Relaxed structures from a DFT study of interstitial C at the coincidence interface of C54 TiSi2(001) with bcc Ta(110)

They can include metastable forms and reference structures, such as a clean host or a free molecule. Learned potentials proposed many of the starting structures, and made any amorphous part.

A slab (CSi72Ta60Ti36), relaxed in r2SCAN with the first 33 atoms held:
169
Lattice="7.1153 4.1324 0 -7.2 12.3972 0 0 0 33.49" pbc="T T F"
Ta 2.035 4.507 12.971
Ta -0.79 9.544 13.303
Ta -2.353 11.867 13.297
Ta -1.022 14.981 13.343
Ta 0.564 1.54 13.354
Ta 3.406 1.986 13.377
Ta -0.773 4.052 13.422
Ta 4.842 4.965 13.412
Ta -2.115 6.433 13.356
Ta 0.659 7.025 13.376
Ta 3.507 7.469 13.354
Ta -3.633 8.828 13.431
Ta 0.491 12.584 13.43
Ta 2.095 10.055 13.56
Ta -5.242 11.346 13.56
Si 4.44 3.232 15.46
Si -0.367 5.791 15.47
Si -2.848 10.268 15.456
Si -0.292 11.151 15.455
Si 2.057 1.671 15.593
Ti 2.036 4.512 15.587
Si -3.042 7.256 15.608
Si 2.013 7.353 15.588
Si -0.079 14.169 15.589
Si -0.278 2.968 15.663
Ti 6.833 4.409 15.73
Si 4.355 6.055 15.655
Ti -0.439 8.493 15.702
Ti 4.353 8.743 15.731
Ti -2.695 12.928 15.699
Ti 1.993 12.774 15.815
Si 1.973 9.988 16.05
Si -5.097 11.433 16.051
C 0.56 12.494 6.22
Ta -5.701 10.228 6.445
Ta -0.282 10.624 6.446
Ta 1.297 3.009 6.504
Ta 4.139 3.534 6.488
Ta 6.958 4.175 6.5
Ta -0.087 5.453 6.513
Ta 2.758 6.025 6.51
Ta 5.583 6.594 6.518
Ta -1.573 7.887 6.511
Ta 1.362 8.401 6.521
Ta 4.175 9.083 6.49
Ta -2.992 10.426 6.513
Ta 2.551 11.59 6.548
Ta -4.436 12.963 6.503
Ta -1.428 13.403 6.538
Ta 0.614 1.49 8.736
Ta -0.824 3.966 8.728
Ta 2.034 4.503 8.705
Ta 4.881 5.051 8.709
Ta -2.277 6.438 8.726
Ta 0.594 6.977 8.743
Ta 3.458 7.561 8.725
Ta 1.984 10.006 8.748
Ta -2.277 11.922 8.738
Ta 0.561 12.499 8.679
Ta -3.706 14.409 8.697
Ta -0.865 14.995 8.721
Ta -3.725 8.927 8.763
Ta -0.877 9.396 8.806
Ta -5.118 11.454 8.818
Ta 1.279 2.926 11.005
Ta 4.168 3.519 11.012
Ta 7.001 4.081 11.042
Ta -0.1 5.484 11.027
Ta 2.788 6.088 10.999
Ta -1.55 7.935 11.045
Ta 4.176 9.072 11.049
Ta -1.572 13.457 11.017
Ta 5.59 6.577 11.055
Ta 1.327 8.556 11.071
Ta -3.013 10.414 11.06
Ta -0.125 10.998 11.052
Ta 2.677 11.535 11.094
Ta -4.449 12.866 11.07
Ta 1.27 14.011 11.1
Si 3.285 3.852 17.741
Si 0.791 5.18 17.741
Ti 0.88 2.434 17.832
Si -1.466 3.817 17.815
Si 5.543 5.214 17.807
Ti -1.559 6.552 17.764
Ti 3.196 6.596 17.831
Si 0.838 7.955 17.816
Si -1.629 9.284 17.808
Si -1.504 12.128 17.796
Si -3.968 13.464 17.815
Ti -1.569 14.868 17.751
Si -3.9 7.971 17.906
Si -6.333 12.124 17.946
Si 0.768 13.449 17.896
Si 3.203 9.302 17.95
Ti -3.856 10.693 17.955
Ti 0.725 10.724 17.951
Si 5.645 3.849 19.942
Si 3.173 5.168 19.947
Si -1.502 7.951 19.948
Si -1.617 13.471 19.931
Si 0.833 1.085 20.007
Ti 3.228 2.47 19.957
Si 0.889 3.865 19.956
Si -1.582 5.171 19.96
Ti 0.839 6.558 19.962
Ti 5.587 6.581 19.976
Si 3.246 7.953 20.02
Si -3.962 9.303 20.042
Si 0.791 9.275 20.001
Ti -1.562 10.71 19.968
Ti 3.195 10.706 20.023
Si -3.913 12.139 20.004
Si 0.839 12.113 20.023
Ti 0.81 14.842 20.015
Si -0.3 1.788 22.099
Si 2.005 3.154 22.115
Ti -0.341 4.526 22.121
Ti 4.419 4.517 22.09
Si -2.669 5.899 22.139
Si 2.075 5.908 22.129
Si -0.387 7.233 22.125
Si 4.369 7.247 22.142
Ti -2.722 8.624 22.13
Ti 2.007 8.632 22.133
Si -5.082 10.039 22.13
Si -0.346 10.019 22.102
Si -2.792 11.385 22.106
Si 1.958 11.402 22.102
Ti -5.151 12.783 22.119
Ti -0.396 12.787 22.095
Si -2.741 14.175 22.084
Si -0.445 15.509 22.087
Si -0.323 3.123 24.247
Si 4.373 3.112 24.221
Ti 6.819 4.484 24.204
Si -2.928 7.253 24.248
Si 2.056 10.091 24.223
Si -0.39 11.397 24.216
Ti -2.754 12.788 24.245
Ti 1.996 12.782 24.245
Si -0.328 14.168 24.23
Si 2.083 1.778 24.252
Ti 2.025 4.542 24.343
Si -0.265 5.913 24.262
Si 4.47 5.872 24.253
Si 1.999 7.249 24.294
Ti 4.362 8.621 24.343
Ti -0.29 8.675 24.261
Si -2.697 10.008 24.278
Si -5.157 11.385 24.274
Si -1.834 6.253 26.088
Si -1.456 3.497 26.349
Si 2.457 8.848 26.267
Si -1.452 12.043 26.311
Ti -1.601 14.762 26.338
Ti 0.822 2.342 26.404
Si 3.311 3.682 26.447
Si 5.621 5.032 26.372
Ti 3.286 6.415 26.407
Ti 0.5 7.134 26.401
Si -1.585 9.447 26.421
Ti -3.899 10.703 26.39
Ti 0.792 10.738 26.374
Si -6.341 12.017 26.384
Si -4.054 13.464 26.356
Si 0.788 13.491 26.409
Si -4.218 8.123 26.622
Si 1.322 4.761 27.003

A slab (CSi72Ta60Ti36), relaxed in r2SCAN with the first 33 atoms held:
169
Lattice="7.1153 4.1324 0 -7.2 12.3972 0 0 0 33.49" pbc="T T F"
Ta 2.035 4.507 12.971
Ta -0.79 9.544 13.303
Ta -2.353 11.867 13.297
Ta -1.022 14.981 13.343
Ta 0.564 1.54 13.354
Ta 3.406 1.986 13.377
Ta -0.773 4.052 13.422
Ta 4.842 4.965 13.412
Ta -2.115 6.433 13.356
Ta 0.659 7.025 13.376
Ta 3.507 7.469 13.354
Ta -3.633 8.828 13.431
Ta 0.491 12.584 13.43
Ta 2.095 10.055 13.56
Ta -5.242 11.346 13.56
Si 4.44 3.232 15.46
Si -0.367 5.791 15.47
Si -2.848 10.268 15.456
Si -0.292 11.151 15.455
Si 2.057 1.671 15.593
Ti 2.036 4.512 15.587
Si -3.042 7.256 15.608
Si 2.013 7.353 15.588
Si -0.079 14.169 15.589
Si -0.278 2.968 15.663
Ti 6.833 4.409 15.73
Si 4.355 6.055 15.655
Ti -0.439 8.493 15.702
Ti 4.353 8.743 15.731
Ti -2.695 12.928 15.699
Ti 1.993 12.774 15.815
Si 1.973 9.988 16.05
Si -5.097 11.433 16.051
Ta 1.314 2.972 6.508
Ta 4.163 3.527 6.511
Ta -0.099 5.485 6.513
Ta 2.75 6.04 6.508
Ta 5.59 6.573 6.518
Ta -1.557 7.955 6.532
Ta 1.311 8.522 6.531
Ta 4.16 9.088 6.517
Ta -2.995 10.424 6.543
Ta -0.142 10.983 6.543
Ta 2.704 11.539 6.539
Ta -4.447 12.886 6.529
Ta -1.58 13.453 6.53
Ta 1.275 14.001 6.538
Ta -0.18 16.454 6.515
Ta 0.605 1.456 8.72
Ta -0.818 3.963 8.709
Ta 2.032 4.506 8.686
Ta 4.882 5.05 8.707
Ta -2.239 6.444 8.747
Ta 0.606 7.007 8.72
Ta 3.459 7.557 8.721
Ta -0.834 9.474 8.749
Ta -2.303 11.934 8.747
Ta -3.742 14.402 8.718
Ta -0.898 14.964 8.743
Ta -3.698 8.911 8.771
Ta 2.022 10.036 8.766
Ta -5.159 11.373 8.764
Ta 0.561 12.497 8.77
Ta 1.278 2.922 10.995
Ta 4.162 3.523 11.012
Ta 6.998 4.079 11.043
Ta -0.098 5.489 11.016
Ta 2.787 6.09 10.993
Ta 5.591 6.574 11.049
Ta -1.533 7.944 11.042
Ta 4.182 9.068 11.049
Ta -1.605 13.463 11.036
Ta 1.332 8.558 11.07
Ta -3.012 10.413 11.061
Ta -0.126 10.994 11.062
Ta 2.705 11.528 11.11
Ta -4.468 12.851 11.068
Ta 1.272 14.013 11.108
Si 3.284 3.855 17.74
Si 0.792 5.184 17.747
Ti -1.57 14.865 17.749
Ti 0.882 2.437 17.834
Si -1.465 3.818 17.811
Si 5.545 5.213 17.801
Ti -1.558 6.554 17.762
Ti 3.199 6.598 17.828
Si 0.841 7.955 17.818
Si -1.628 9.283 17.807
Si -1.503 12.123 17.793
Si -3.966 13.463 17.812
Si -3.896 7.969 17.907
Si -6.335 12.121 17.945
Si 0.764 13.441 17.9
Si 3.204 9.305 17.953
Ti -3.858 10.688 17.953
Ti 0.727 10.722 17.957
Ti 3.227 2.471 19.945
Si 5.642 3.847 19.932
Si 3.167 5.171 19.946
Si -1.607 13.465 19.93
Si 0.833 1.084 20.001
Si 0.888 3.87 19.965
Si -1.567 5.173 19.961
Ti 0.842 6.564 19.973
Ti 5.59 6.578 19.965
Si -1.499 7.952 19.951
Si 3.25 7.951 20.015
Si -3.963 9.302 20.041
Si 0.786 9.276 20.015
Ti -1.554 10.707 19.964
Ti 3.193 10.709 20.032
Si -3.915 12.138 19.99
Si 0.847 12.109 20.04
Ti 0.815 14.836 20.015
Si -0.294 1.795 22.09
Si 2.01 3.145 22.122
Ti -0.332 4.539 22.142
Ti 4.422 4.521 22.078
Si -2.656 5.888 22.105
Si 2.075 5.921 22.145
Si 4.378 7.24 22.12
Si -0.372 7.263 22.148
Ti -2.723 8.627 22.127
Ti 2.022 8.632 22.132
Si -5.093 10.011 22.141
Si -0.334 10.031 22.126
Si -2.785 11.378 22.078
Si 1.959 11.38 22.142
Ti -5.147 12.777 22.105
Ti -0.405 12.772 22.113
Si -2.748 14.18 22.056
Si -0.441 15.52 22.069
Si 4.372 3.111 24.198
Ti 6.819 4.493 24.179
Si 4.486 5.88 24.238
Si -2.831 7.243 24.219
Si -2.761 10.063 24.239
Si -5.183 11.387 24.242
Ti -2.771 12.792 24.177
Si -0.366 14.185 24.214
Si 2.11 1.766 24.256
Si -0.296 3.108 24.258
Ti 2.036 4.535 24.34
Si -0.228 5.976 24.284
Si 2.054 7.281 24.326
Ti 4.444 8.621 24.29
Ti -0.342 8.708 24.346
Si 2.085 10.021 24.252
Si -0.435 11.418 24.285
Ti 2.001 12.758 24.302
Si -1.81 6.167 26.149
Si 5.64 5.066 26.347
Si 2.842 8.925 26.318
Ti -1.6 14.81 26.349
Ti 0.872 2.319 26.414
Si -1.421 3.505 26.381
Si 3.342 3.659 26.416
Ti 3.343 6.416 26.428
Si -3.807 7.871 26.443
Ti -4.047 10.691 26.36
Ti 0.865 10.669 26.382
Si -6.372 12.014 26.356
Si -1.68 12.185 26.421
Si -3.929 13.41 26.357
Si 0.625 13.477 26.361
Ti 0.643 7.154 26.471
C -0.219 8.939 26.541
Si -1.841 9.652 26.493
Si 1.39 4.723 27.037
